Relaxed point defects in RbAuSnSe3 (P4cc)

Each is one defect in a periodic cell, named by the atoms that it adds and removes. Nearby atoms may have rearranged, and its site needn't be the most stable one. Unless it was free, the lattice is the bulk crystal's, which may come from another functional.

One interstitial Rb atom (Au16Rb17Se48Sn16, charge +1), relaxed in r2SCAN+rVV10:
97
Lattice="8.4687 8.4687 0 -8.4687 8.4687 0 0 0 19.9751" pbc="T T T"
Rb -0.003 8.463 0.086
Rb -0.004 16.931 0.086
Sn 0.015 4.288 0.275
Sn 4.293 8.439 0.277
Sn -4.298 8.479 0.275
Sn -0.02 12.634 0.28
Rb -4.237 12.696 0.301
Rb 4.233 12.691 1.035
Se 1.351 2.892 2.041
Se 2.896 7.104 2.041
Se -2.903 9.813 2.043
Se -1.355 14.029 2.045
Se -1.258 5.664 2.084
Se -5.673 7.205 2.085
Se 5.672 9.713 2.086
Se 1.254 11.255 2.086
Rb -4.237 12.696 3.705
Sn 0.014 4.243 3.85
Sn 4.248 8.442 3.852
Sn -4.254 8.476 3.854
Sn -0.015 12.676 3.855
Rb -0.002 8.46 3.982
Rb -0.002 16.927 3.985
Se -1.515 2.748 5.198
Se 1.56 5.721 5.235
Se -2.759 6.943 5.196
Se 5.727 6.899 5.24
Se -5.732 10.021 5.242
Se 2.755 9.976 5.198
Se -1.558 11.198 5.243
Se 1.52 14.17 5.196
Rb 4.237 12.692 6.856
Au 0.052 2.693 7.066
Au -0.021 5.761 7.086
Au -5.765 8.433 7.087
Au 2.695 8.413 7.068
Au -2.698 8.507 7.065
Au 5.761 8.483 7.089
Au 0.029 11.167 7.09
Au -0.042 14.236 7.067
Rb -4.23 12.698 7.219
Se -1.607 5.673 8.929
Se -5.674 6.853 8.933
Se 5.674 10.071 8.927
Se 1.612 11.264 8.934
Se 1.584 2.789 8.964
Se 2.788 6.883 8.967
Se -2.788 10.045 8.96
Se -1.577 14.149 8.964
Rb -8.467 8.468 10.071
Rb 0 8.469 10.072
Sn -0.023 4.233 10.301
Sn -4.232 8.44 10.302
Sn 4.232 8.492 10.304
Sn 0.029 12.706 10.304
Rb -4.229 4.233 10.973
Rb -4.231 12.703 11.17
Se -1.297 2.799 12.051
Se 1.239 5.646 12.079
Se -2.798 7.169 12.054
Se 5.648 7.231 12.082
Se -5.644 9.705 12.079
Se 2.8 9.768 12.053
Se -1.237 11.292 12.081
Se 1.302 14.139 12.055
Sn -0.056 4.224 13.839
Sn -4.222 8.412 13.841
Sn 4.225 8.526 13.842
Sn 0.057 12.714 13.842
Rb 0.001 0 13.98
Rb 0.001 8.468 13.98
Se -1.628 5.712 15.148
Se 1.494 2.749 15.191
Se -5.713 6.841 15.151
Se 2.749 6.972 15.192
Se -2.745 9.961 15.196
Se 5.715 10.094 15.154
Se 1.624 11.223 15.153
Se -1.495 14.189 15.194
Rb -4.236 12.7 16.631
Rb 4.231 12.7 16.915
Au -0.05 5.8 16.992
Au -5.801 8.421 16.993
Au 5.799 8.509 16.991
Au 0.04 11.134 16.993
Au -0.061 2.704 17.065
Au -2.708 8.405 17.068
Au 2.704 8.521 17.069
Au 0.053 14.229 17.073
Se 1.55 5.738 18.828
Se 5.742 6.906 18.825
Se -5.748 10.018 18.83
Se -1.556 11.188 18.831
Se -1.593 2.813 18.961
Se -2.822 6.871 18.962
Se 2.818 10.051 18.966
Se 1.587 14.111 18.967

One interstitial Au atom (Au17Rb16Se48Sn16, charge +3), relaxed in r2SCAN+rVV10:
97
Lattice="8.4687 8.4687 0 -8.4687 8.4687 0 0 0 19.9751" pbc="T T T"
Rb -0.027 8.469 0.119
Sn -0.047 4.284 0.206
Sn 4.163 8.438 0.211
Sn -4.208 8.493 0.21
Sn 0.016 12.664 0.217
Rb 4.209 4.233 0.913
Rb 4.21 12.692 0.911
Se 1.252 2.8 1.926
Se -5.679 7.196 1.937
Se 5.637 9.743 1.934
Se -1.296 14.127 1.941
Se -1.312 5.635 2.069
Se 2.8 7.184 2.07
Se -2.845 9.76 2.061
Se 1.269 11.295 2.074
Rb 8.446 8.468 3.536
Sn -0.007 4.153 3.721
Sn -4.325 8.465 3.723
Sn 4.286 8.48 3.727
Sn -0.023 12.783 3.734
Rb -0.016 8.472 4.074
Se -1.551 2.67 5.118
Se 5.775 6.928 5.106
Se -5.807 10.017 5.107
Se 1.539 14.274 5.103
Se 1.514 5.562 5.187
Se -2.907 6.967 5.203
Se 2.882 9.993 5.21
Se -1.515 11.375 5.23
Rb -4.229 4.248 6.864
Rb 4.227 4.243 6.867
Au 0.006 0.009 7.022
Au -0.012 2.673 7.038
Au -0.06 5.469 7.031
Au 3.005 8.414 7.049
Au -5.792 8.495 7.039
Au 5.804 8.457 7.035
Au -2.994 8.563 7.03
Au 0.026 14.285 7.042
Au 0.084 11.483 7.052
Se -1.607 5.555 8.905
Se 2.949 6.856 8.916
Se -2.894 10.115 8.9
Se 1.652 11.419 8.911
Se 1.536 2.729 8.961
Se -5.72 6.969 8.977
Se 5.78 9.994 8.964
Se -1.497 14.242 8.982
Rb 0.032 8.487 9.918
Sn -0.035 4.179 10.37
Sn 4.338 8.419 10.377
Sn -4.268 8.549 10.373
Sn 0.09 12.799 10.382
Rb -8.432 8.486 10.53
Rb -4.203 4.251 11.078
Rb -4.199 12.719 11.07
Se 1.274 5.657 12.021
Se -2.778 7.244 12.019
Se 2.857 9.723 12.03
Se -1.212 11.307 12.03
Se -1.287 2.822 12.17
Se 5.696 7.169 12.174
Se -5.62 9.803 12.175
Se 1.346 14.146 12.185
Sn 0.025 4.301 13.889
Sn -4.145 8.479 13.89
Rb 0.038 8.479 13.887
Sn 4.21 8.469 13.896
Sn 0.026 12.67 13.9
Rb -8.439 8.487 14.283
Se 1.597 2.838 15.209
Se -1.556 5.795 15.169
Se -5.619 6.888 15.178
Se 2.718 6.879 15.167
Se -2.648 10.027 15.207
Se 5.667 10.044 15.218
Se 1.589 11.17 15.194
Se -1.562 14.137 15.199
Rb -4.227 4.245 16.845
Rb -4.212 12.702 16.847
Au -0.033 2.807 17.016
Au 0.024 5.905 17.022
Au -2.583 8.422 17.041
Au 5.674 8.426 17.034
Au -5.669 8.498 17.001
Au 2.588 8.464 17.014
Au -0.012 11.064 17.031
Au 0.045 14.167 17.024
Se -1.651 2.858 18.84
Se -5.628 10.099 18.839
Se 1.583 5.731 18.893
Se 5.599 6.822 18.868
Se -2.766 6.855 18.902
Se 2.717 10.048 18.87
Se -1.597 11.22 18.883
Se 1.636 14.093 18.869
Rb 8.448 8.477 19.682

One interstitial Au atom (Au17Rb16Se48Sn16, charge +1), relaxed in r2SCAN+rVV10:
97
Lattice="8.4687 8.4687 0 -8.4687 8.4687 0 0 0 19.9751" pbc="T T T"
Rb 0 8.468 0.028
Sn -0.007 4.26 0.259
Sn -4.208 8.477 0.255
Sn 4.209 8.461 0.256
Sn 0.007 12.674 0.256
Rb -4.233 4.234 0.956
Rb 4.235 4.234 0.952
Se 1.286 2.826 2.006
Se -5.644 7.185 2.002
Se 5.644 9.752 2.005
Se -1.284 14.108 2.004
Se -1.271 5.657 2.063
Se 2.812 7.196 2.059
Se -2.812 9.74 2.06
Se 1.272 11.276 2.058
Rb -0.001 16.935 3.643
Sn 0.023 4.22 3.796
Sn -4.251 8.448 3.793
Sn 4.249 8.488 3.794
Sn -0.02 12.713 3.793
Rb 0 8.465 4.006
Se -1.519 2.721 5.142
Se 5.749 6.947 5.142
Se -5.751 9.988 5.142
Se 1.521 14.212 5.139
Se 1.541 5.678 5.202
Se -2.795 6.93 5.202
Se 2.792 10.006 5.203
Se -1.537 11.255 5.202
Rb -4.234 4.233 6.856
Rb -4.233 12.702 6.855
Au 8.467 8.467 7.013
Au -0.019 14.212 7.049
Au 0.022 2.721 7.051
Au -0.04 5.667 7.054
Au -5.75 8.447 7.05
Au 2.804 8.425 7.054
Au -2.808 8.511 7.052
Au 5.746 8.488 7.051
Au 0.043 11.268 7.054
Se -1.608 5.63 8.923
Se 2.842 6.859 8.924
Se -2.843 10.077 8.922
Se 1.61 11.306 8.924
Se 1.556 2.774 8.972
Se -5.699 6.912 8.97
Se 5.697 10.024 8.969
Se -1.555 14.164 8.969
Rb -0.001 8.468 9.981
Sn -0.032 4.22 10.334
Sn 4.252 8.436 10.335
Sn -4.254 8.501 10.335
Sn 0.033 12.719 10.331
Rb 0 0.001 10.385
Rb -4.234 4.235 10.997
Rb 4.235 4.235 10.999
Se -1.297 2.828 12.122
Se 1.266 5.654 12.061
Se -2.817 7.204 12.06
Se 5.643 7.172 12.125
Se 2.816 9.734 12.06
Se -5.643 9.766 12.125
Se -1.264 11.285 12.058
Se 1.296 14.109 12.122
Sn 0.005 4.258 13.872
Sn -4.212 8.462 13.874
Sn 4.21 8.474 13.874
Sn -0.004 12.678 13.872
Rb 0 8.468 13.96
Rb 0 0 14.115
Se 1.563 2.773 15.202
Se -1.556 5.74 15.198
Se -5.697 6.903 15.204
Se 2.728 6.913 15.201
Se -2.728 10.024 15.198
Se 5.697 10.033 15.2
Se 1.557 11.196 15.197
Se -1.565 14.163 15.199
Rb -4.234 4.233 16.849
Rb 4.234 4.234 16.847
Au -0.039 2.727 17.035
Au 0.039 5.814 17.037
Au -2.655 8.428 17.036
Au 5.743 8.43 17.031
Au -5.743 8.509 17.033
Au 2.655 8.512 17.037
Au -0.04 11.122 17.035
Au 0.038 14.21 17.031
Se -1.618 2.832 18.892
Se 1.611 5.686 18.899
Se 5.637 6.85 18.886
Se -2.783 6.856 18.897
Se -5.638 10.089 18.888
Se 2.783 10.081 18.899
Se -1.612 11.25 18.896
Se 1.617 14.103 18.888
Rb -8.468 8.468 19.835

One interstitial Au atom (Au17Rb16Se48Sn16, charge +2, atomic moments summing to 0.8 μB), relaxed in r2SCAN+rVV10:
97
Lattice="8.4687 8.4687 0 -8.4687 8.4687 0 0 0 19.9751" pbc="T T T"
Rb -0.021 8.471 0.118
Sn -0.041 4.286 0.224
Sn 4.168 8.44 0.226
Sn -4.203 8.494 0.226
Sn 0.016 12.662 0.233
Rb 4.214 4.232 0.932
Rb 4.215 12.695 0.932
Se 1.252 2.815 1.949
Se -5.666 7.2 1.956
Se 5.632 9.739 1.953
Se -1.288 14.117 1.962
Se -1.302 5.649 2.069
Se 2.798 7.186 2.071
Se -2.832 9.755 2.065
Se 1.269 11.285 2.071
Rb 8.451 8.47 3.578
Sn 0.002 4.183 3.752
Sn -4.3 8.46 3.753
Sn 4.268 8.484 3.756
Sn -0.023 12.757 3.761
Rb -0.012 8.472 4.078
Se -1.544 2.693 5.121
Se 5.765 6.93 5.111
Se -5.789 10.013 5.115
Se 1.539 14.253 5.107
Se 1.525 5.612 5.19
Se -2.865 6.954 5.203
Se 2.846 9.999 5.21
Se -1.521 11.329 5.224
Rb -4.229 4.246 6.863
Rb 4.23 4.243 6.862
Au 0.006 0.007 7.022
Au -0.007 2.696 7.039
Au -0.057 5.563 7.035
Au 2.919 8.413 7.05
Au -5.772 8.49 7.042
Au 5.784 8.46 7.034
Au -2.907 8.552 7.034
Au 0.022 14.258 7.04
Au 0.082 11.394 7.051
Se -1.611 5.594 8.909
Se 2.91 6.851 8.918
Se -2.865 10.114 8.902
Se 1.653 11.377 8.914
Se 1.539 2.748 8.959
Se -5.71 6.96 8.972
Se 5.758 9.999 8.958
Se -1.503 14.219 8.973
Rb 0.026 8.485 9.902
Sn -0.037 4.199 10.345
Sn -4.255 8.543 10.348
Sn 4.311 8.424 10.351
Sn 0.083 12.773 10.353
Rb -8.438 8.485 10.485
Rb -4.206 4.252 11.042
Rb -4.204 12.718 11.034
Se 1.272 5.661 12.024
Se -2.782 7.241 12.023
Se 2.847 9.729 12.032
Se -1.219 11.3 12.03
Se -1.284 2.829 12.15
Se 5.681 7.174 12.154
Se -5.617 9.796 12.156
Se 1.335 14.135 12.16
Sn 0.02 4.298 13.874
Sn -4.151 8.481 13.878
Rb 0.032 8.481 13.878
Sn 4.21 8.473 13.88
Sn 0.023 12.67 13.882
Rb -8.442 8.484 14.249
Se 1.587 2.832 15.204
Se -1.553 5.791 15.17
Se -5.626 6.897 15.18
Se 2.718 6.89 15.167
Se -2.657 10.03 15.202
Se 5.675 10.038 15.214
Se 1.582 11.175 15.191
Se -1.557 14.138 15.194
Rb -4.227 4.243 16.845
Rb -4.216 12.704 16.847
Au -0.035 2.797 17.018
Au 0.028 5.896 17.022
Au -2.585 8.427 17.037
Au 5.689 8.422 17.032
Au -5.678 8.501 17.009
Au 2.594 8.475 17.014
Au -0.017 11.078 17.029
Au 0.044 14.173 17.026
Se -1.642 2.859 18.852
Se 1.586 5.726 18.894
Se 5.603 6.826 18.873
Se -2.765 6.861 18.9
Se -5.627 10.097 18.851
Se 2.728 10.051 18.875
Se -1.597 11.225 18.886
Se 1.63 14.092 18.874
Rb 8.452 8.476 19.714

One interstitial Sn atom (Au16Rb16Se48Sn17, charge +4), loosely relaxed in r2SCAN+rVV10:
97
Lattice="8.4687 8.4687 0 -8.4687 8.4687 0 0 0 19.9751" pbc="T T T"
Rb 8.329 8.496 0.038
Sn -0.036 4.213 0.222
Sn -0.14 12.733 0.177
Sn 4.197 8.451 0.304
Rb 4.216 12.64 0.85
Rb 4.136 4.218 0.879
Se -5.878 7.109 1.759
Se -2.922 9.68 1.791
Se 1.214 11.236 1.874
Se -1.341 5.674 1.957
Se 1.233 2.832 2.075
Se 2.787 7.166 2.071
Se 5.609 9.737 2.075
Se -1.368 14.05 2.102
Sn -4.366 8.311 3.352
Rb -0.015 8.541 3.638
Sn 0.116 12.674 3.669
Sn -0.082 4.306 3.754
Sn 4.182 8.472 3.836
Rb -0.017 0.025 4.008
Se -2.854 7.019 4.978
Se -5.356 10.034 5.141
Se 2.662 10.066 5.104
Se -1.53 2.815 5.212
Se 1.316 5.888 5.181
Se 1.559 14.092 5.171
Se 5.712 7.033 5.251
Se -1.381 11.378 5.645
Sn -2.946 9.303 6.208
Rb 4.022 4.646 6.882
Rb 4.21 12.614 6.898
Au -0.102 14.015 6.946
Au 0.083 2.85 7.029
Au -5.655 8.435 6.975
Au -0.213 5.703 7.079
Au 2.53 8.62 7.068
Au 5.648 8.623 7.096
Au 0.399 10.864 7.251
Au -1.439 7.926 7.998
Se -5.633 6.868 8.823
Se -1.625 14.041 8.847
Se 1.681 2.855 8.869
Se -2.666 9.934 8.851
Se 2.658 7.093 8.981
Se 5.605 10.177 8.967
Se -1.632 5.535 9.082
Se 1.764 11.293 9.206
Rb 8.397 8.464 9.897
Sn -4.303 8.417 10.334
Sn -0.026 12.719 10.318
Sn 0.182 4.229 10.412
Sn 4.198 8.592 10.365
Rb 0.195 8.581 10.735
Rb 4.25 4.358 11.034
Rb -4.225 4.27 11.347
Se -1.194 2.795 12.041
Se 5.691 7.247 12.007
Se -5.663 9.808 11.99
Se 1.206 14.217 12.018
Se -2.798 7.281 12.064
Se -1.33 11.35 12.093
Se 1.348 5.662 12.186
Se 2.913 9.802 12.269
Sn -4.27 8.546 13.845
Sn -0.035 12.814 13.842
Sn 0.004 4.195 13.899
Sn 4.357 8.416 13.917
Rb -8.447 8.488 13.896
Rb 0.025 8.503 14.328
Se -5.707 6.862 15.058
Se 1.59 2.727 15.188
Se -1.601 5.678 15.154
Se 2.819 6.871 15.196
Se -2.811 10.104 15.175
Se 1.528 11.347 15.174
Se -1.613 14.28 15.153
Se 5.822 9.959 15.283
Rb 4.216 4.269 16.842
Rb 4.212 12.645 16.803
Au -5.923 8.419 16.91
Au -0.035 2.651 17.011
Au -0.006 5.71 17.002
Au -2.779 8.448 16.955
Au 2.753 8.478 17.022
Au -0.082 11.282 16.993
Au -0.039 14.392 17.003
Au 5.846 8.358 17.121
Se -2.854 6.793 18.747
Se -5.867 10.058 18.731
Se -1.71 11.283 18.813
Se -1.633 2.787 18.855
Se 1.576 5.634 18.862
Se 2.803 10.053 18.884
Se 1.512 14.17 18.874
Se 5.612 6.797 18.978
Rb -0.052 8.448 19.726
Sn -4.376 8.421 19.916

One interstitial Sn atom (Au16Rb16Se48Sn17, charge +2), relaxed in r2SCAN+rVV10:
97
Lattice="8.4687 8.4687 0 -8.4687 8.4687 0 0 0 19.9751" pbc="T T T"
Rb -0.001 8.467 0.137
Sn -0.019 4.317 0.247
Sn 0.02 12.616 0.247
Sn 4.15 8.448 0.252
Sn -4.15 8.485 0.251
Rb -4.234 4.233 0.913
Rb -4.234 12.7 0.913
Se 1.311 2.88 1.968
Se -5.586 7.154 1.97
Se 5.588 9.781 1.97
Se -1.312 14.051 1.968
Se -1.289 5.66 2.089
Se 2.813 7.176 2.098
Se -2.81 9.757 2.095
Se 1.291 11.275 2.09
Rb 0.002 16.931 3.175
Sn 0.054 4.232 3.779
Sn -4.238 8.411 3.785
Sn 4.24 8.525 3.786
Sn -0.054 12.702 3.78
Rb 0.002 8.466 4.024
Se -1.474 2.684 5.114
Se 5.802 7.011 5.125
Se -5.798 9.925 5.124
Se 1.471 14.255 5.112
Se 1.54 5.686 5.225
Se -2.779 6.931 5.233
Se 2.781 10.004 5.235
Se -1.538 11.246 5.226
Sn 0.001 0 6.699
Rb -4.234 4.235 6.844
Rb 4.235 4.235 6.838
Au 0.005 2.775 7.087
Au -0.052 5.704 7.062
Au 2.765 8.407 7.069
Au -5.693 8.451 7.101
Au -2.766 8.528 7.067
Au 5.695 8.485 7.102
Au 0.054 11.229 7.064
Au -0.006 14.16 7.087
Se -1.621 5.627 8.926
Se 2.847 6.841 8.932
Se -2.851 10.095 8.929
Se 1.622 11.309 8.927
Se 1.527 2.761 9.007
Se -5.706 6.934 9.021
Se 5.702 10.004 9.02
Se -1.527 14.173 9.007
Rb -0.002 8.469 9.98
Sn -0.054 4.231 10.369
Sn 4.238 8.414 10.375
Sn -4.241 8.525 10.374
Sn 0.055 12.705 10.368
Rb 8.466 8.468 10.534
Rb -4.233 4.236 11.025
Rb 4.235 4.235 11.025
Se 1.264 5.67 12.061
Se -2.799 7.207 12.063
Se 2.797 9.734 12.064
Se -1.264 11.268 12.061
Se -1.308 2.848 12.162
Se 5.623 7.16 12.167
Se -5.626 9.78 12.166
Se 1.309 14.091 12.16
Sn 0.005 4.297 13.893
Sn -4.173 8.466 13.895
Rb 0 8.47 13.902
Sn 4.17 8.472 13.896
Sn -0.004 12.642 13.892
Rb -0.001 0.002 14.253
Se 1.566 2.816 15.214
Se -1.561 5.783 15.205
Se -5.655 6.904 15.214
Se 2.683 6.905 15.207
Se -2.684 10.032 15.208
Se 5.653 10.032 15.216
Se 1.564 11.156 15.203
Se -1.563 14.124 15.212
Rb -4.235 4.235 16.846
Rb 4.236 4.235 16.847
Au -0.048 2.82 17.034
Au 0.042 5.903 17.039
Au -2.569 8.426 17.039
Au 5.645 8.419 17.036
Au -5.648 8.516 17.035
Au 2.566 8.508 17.04
Au -0.04 11.037 17.036
Au 0.048 14.117 17.034
Se -1.633 2.894 18.887
Se 1.611 5.738 18.904
Se 5.573 6.835 18.889
Se -2.73 6.856 18.902
Se -5.572 10.099 18.889
Se 2.728 10.076 18.904
Se -1.609 11.196 18.901
Se 1.632 14.042 18.888
Rb 0 0 19.428

One interstitial Sn atom (Au16Rb16Se48Sn17, charge +3, atomic moments summing to 0.7 μB), loosely relaxed in r2SCAN+rVV10:
97
Lattice="8.4687 8.4687 0 -8.4687 8.4687 0 0 0 19.9751" pbc="T T T"
Rb 8.335 8.51 -0.002
Sn -0.045 4.245 0.234
Sn -0.093 12.752 0.213
Sn 4.17 8.476 0.312
Rb 4.199 12.665 0.848
Rb 4.15 4.245 0.962
Se -5.903 7.113 1.713
Se -2.971 9.662 1.815
Se 1.226 11.296 1.948
Se -1.363 5.685 1.965
Se 1.211 2.857 2.074
Se 2.729 7.214 2.069
Se 5.561 9.781 2.089
Se -1.339 14.128 2.059
Sn -4.424 8.274 3.391
Rb -0.106 8.575 3.667
Sn 0.069 12.752 3.728
Sn -0.097 4.325 3.767
Sn 4.119 8.516 3.847
Rb 8.395 8.516 3.945
Se -2.918 6.902 4.916
Se -5.561 9.945 5.082
Se -1.522 2.831 5.243
Se 1.321 5.917 5.17
Se 5.669 7.041 5.201
Se 2.576 10.014 5.194
Se 1.577 14.206 5.161
Se -1.598 11.364 5.281
Sn -3.035 9.211 6.273
Rb 4.068 4.589 6.842
Rb 4.16 12.605 6.865
Au 0.126 2.835 7.032
Au -5.678 8.375 6.97
Au -0.011 14.216 7.001
Au -0.192 5.714 7.076
Au 2.57 8.507 7.112
Au 5.673 8.606 7.065
Au 0.01 11.132 7.108
Au -1.42 7.89 8.054
Se 1.733 2.841 8.868
Se -5.541 6.876 8.87
Se 5.657 10.154 8.944
Se -1.588 14.132 8.861
Se 2.717 7.011 9.035
Se -2.543 9.93 8.999
Se 1.557 11.184 8.989
Se -1.593 5.504 9.098
Rb -8.451 8.483 9.933
Sn 4.258 8.566 10.348
Sn -0.018 12.713 10.28
Sn 0.228 4.206 10.411
Sn -4.18 8.423 10.373
Rb 0.219 8.531 10.795
Rb 4.309 4.331 11.006
Rb -4.227 4.229 11.133
Se -1.175 2.797 12.049
Se 5.743 7.246 12.016
Se -5.601 9.786 12.014
Se 1.26 14.171 11.993
Se -2.782 7.187 12.136
Se -1.296 11.347 12.09
Se 1.4 5.62 12.207
Se 2.958 9.81 12.23
Sn -0.018 12.816 13.825
Sn 0.034 4.174 13.915
Sn 4.397 8.435 13.903
Rb -8.407 8.478 13.884
Sn -4.247 8.505 13.869
Rb 0.048 8.49 14.419
Se -5.708 6.846 15.087
Se -1.609 14.286 15.128
Se 1.594 2.699 15.231
Se -1.58 5.648 15.17
Se 2.872 6.865 15.17
Se -2.8 10.097 15.178
Se 1.534 11.363 15.179
Se 5.864 9.957 15.291
Rb 4.223 12.638 16.803
Rb 4.242 4.268 16.863
Au -5.928 8.44 16.911
Au -0.044 2.64 17.042
Au 0.005 5.715 17.022
Au -2.767 8.448 16.962
Au 2.779 8.451 17.018
Au -0.08 11.305 17
Au -0.052 14.393 16.996
Au 5.852 8.343 17.119
Se -2.863 6.79 18.745
Se -5.848 10.076 18.726
Se -1.678 11.313 18.845
Se 1.524 14.175 18.843
Se -1.65 2.811 18.877
Se 1.587 5.654 18.878
Se 2.779 10.05 18.861
Se 5.593 6.812 19
Rb -0.07 8.464 19.772
Sn -4.381 8.423 19.934

One interstitial Sn atom (Au16Rb16Se48Sn17, charge +1, atomic moments summing to 0.6 μB), relaxed in r2SCAN+rVV10:
97
Lattice="8.4687 8.4687 0 -8.4687 8.4687 0 0 0 19.9751" pbc="T T T"
Rb -0.003 8.467 0.107
Sn -0.018 4.31 0.26
Sn -4.161 8.486 0.264
Sn 4.155 8.452 0.265
Sn 0.018 12.621 0.264
Rb -4.235 4.234 0.946
Rb 4.235 4.234 0.951
Se 1.285 2.883 1.999
Se -5.59 7.181 2
Se 5.581 9.755 2.005
Se -1.285 14.045 2.001
Se -1.291 5.687 2.069
Se 2.781 7.18 2.077
Se -2.788 9.753 2.08
Se 1.292 11.243 2.073
Rb 8.463 8.462 3.378
Sn 0.025 4.267 3.801
Sn -4.21 8.436 3.808
Sn 4.201 8.493 3.809
Sn -0.026 12.661 3.807
Rb 0 8.465 4.016
Se -1.51 2.74 5.119
Se 5.706 6.938 5.124
Se -5.711 9.988 5.132
Se 1.509 14.189 5.127
Se 1.546 5.713 5.223
Se -2.753 6.921 5.223
Se 2.751 10.009 5.229
Se -1.551 11.213 5.224
Rb 4.225 12.707 6.845
Rb 4.232 4.231 6.872
Sn -8.458 8.473 6.857
Au -0.011 2.811 7.064
Au -0.053 5.757 7.06
Au 2.714 8.41 7.067
Au -5.666 8.482 7.077
Au -2.712 8.519 7.064
Au 5.675 8.452 7.063
Au 0.045 11.178 7.064
Au -0.003 14.13 7.062
Se -1.619 5.674 8.928
Se 2.812 6.846 8.938
Se -2.808 10.084 8.935
Se 1.619 11.276 8.926
Se 1.543 2.806 8.969
Se -5.643 6.917 8.979
Se 5.659 10.014 8.965
Se -1.548 14.128 8.972
Rb 0.005 8.472 10.013
Sn -0.025 4.267 10.334
Sn 4.22 8.437 10.341
Sn -4.208 8.497 10.349
Sn 0.033 12.681 10.337
Rb -8.464 8.468 10.423
Rb -4.228 4.233 10.992
Rb 4.234 4.234 10.993
Se -1.286 2.86 12.123
Se 1.275 5.687 12.073
Se -2.787 7.195 12.079
Se 5.622 7.175 12.129
Se 2.796 9.742 12.068
Se -5.617 9.762 12.13
Se -1.272 11.257 12.068
Se 1.297 14.083 12.125
Sn 0.006 4.292 13.872
Sn -4.18 8.468 13.881
Rb 0 8.471 13.928
Sn 4.182 8.47 13.876
Sn -0.003 12.651 13.872
Rb 0.001 0.002 14.176
Se 1.554 2.804 15.209
Se -1.564 5.767 15.199
Se -5.671 6.919 15.213
Se 2.7 6.904 15.2
Se -2.698 10.037 15.202
Se 5.669 10.019 15.211
Se 1.564 11.171 15.196
Se -1.552 14.138 15.207
Rb -4.235 4.234 16.844
Rb 4.235 4.237 16.849
Au -0.051 2.797 17.038
Au 0.033 5.881 17.037
Au -2.594 8.439 17.038
Au 5.668 8.416 17.041
Au -5.673 8.523 17.041
Au 2.591 8.503 17.036
Au -0.034 11.057 17.034
Au 0.05 14.14 17.038
Se -1.629 2.88 18.897
Se 1.607 5.725 18.896
Se 5.585 6.84 18.901
Se -2.749 6.862 18.895
Se -5.588 10.1 18.9
Se 2.742 10.075 18.896
Se -1.607 11.211 18.895
Se 1.627 14.052 18.897
Rb 0 16.935 19.579

Se in place of one Rb atom (Au16Rb15Se49Sn16, charge +1), relaxed in r2SCAN+rVV10:
96
Lattice="8.4687 8.4687 0 -8.4687 8.4687 0 0 0 19.9751" pbc="T T T"
Rb 0.001 8.474 0.1
Sn 0.036 4.202 0.238
Sn -4.27 8.433 0.239
Sn 4.275 8.506 0.24
Sn -0.039 12.744 0.239
Rb 0.002 0.004 0.392
Rb -4.235 4.234 0.808
Rb 4.233 4.235 0.803
Se 1.399 2.787 1.963
Se -5.692 7.066 1.957
Se 5.694 9.87 1.961
Se -1.407 14.162 1.958
Se -1.248 5.53 2.092
Se 2.945 7.222 2.093
Se -2.942 9.721 2.092
Se 1.245 11.416 2.092
Sn -4.36 8.313 3.749
Sn 0.156 4.119 3.756
Sn 4.359 8.627 3.754
Sn -0.165 12.829 3.752
Rb 0.002 8.474 3.995
Se -0.003 0.004 4.728
Se -1.204 2.38 5.143
Se 6.091 7.264 5.145
Se -6.091 9.674 5.146
Se 1.201 14.559 5.141
Se 1.551 5.683 5.177
Se -2.796 6.918 5.167
Se 2.799 10.026 5.174
Se -1.554 11.262 5.175
Rb -4.224 4.235 6.839
Rb 4.232 4.236 6.837
Au -0.058 5.671 7.002
Au 2.804 8.416 6.999
Au -2.805 8.526 6.993
Au 0.057 11.269 6.999
Au 0.187 2.656 7.123
Au -5.813 8.28 7.125
Au 5.816 8.656 7.125
Au -0.186 14.281 7.124
Se -1.601 5.616 8.887
Se 2.855 6.869 8.882
Se -2.856 10.071 8.877
Se 1.605 11.321 8.88
Se 1.672 2.835 9.033
Se -5.629 6.793 9.033
Se 5.635 10.141 9.035
Se -1.671 14.097 9.034
Rb 0.001 8.47 9.927
Rb 0.002 16.933 10.038
Sn -0.005 4.246 10.32
Sn -4.221 8.473 10.317
Sn 4.223 8.464 10.32
Sn 0.009 12.688 10.318
Rb -4.23 4.236 11.108
Rb -4.232 12.703 11.103
Se -1.253 2.815 12.082
Se 1.251 5.696 12.06
Se -2.769 7.222 12.06
Se 5.654 7.213 12.081
Se -5.653 9.723 12.076
Se 2.771 9.72 12.059
Se -1.247 11.236 12.057
Se 1.259 14.118 12.08
Sn -4.216 8.459 13.848
Sn 4.216 8.481 13.849
Sn -0.01 12.682 13.848
Sn 0.013 4.251 13.851
Rb -8.468 8.467 14.017
Rb 0.001 8.468 13.989
Se 1.599 2.769 15.148
Se -5.696 6.871 15.146
Se 5.698 10.068 15.146
Se -1.6 14.162 15.141
Se -1.555 5.713 15.191
Se 2.755 6.917 15.198
Se -2.753 10.025 15.191
Se 1.555 11.221 15.194
Rb -4.235 4.235 16.854
Rb 4.235 4.236 16.853
Au 0.028 2.669 17.003
Au 0.032 5.787 17.035
Au -5.799 8.44 17.002
Au -2.682 8.436 17.032
Au 2.688 8.506 17.038
Au 5.803 8.5 17.002
Au -0.036 11.153 17.035
Au -0.032 14.27 16.999
Se -1.539 2.737 18.869
Se 1.6 5.709 18.902
Se -2.763 6.87 18.9
Se 5.737 6.932 18.866
Se -5.733 10.008 18.867
Se 2.767 10.072 18.905
Se -1.602 11.236 18.903
Se 1.534 14.205 18.865
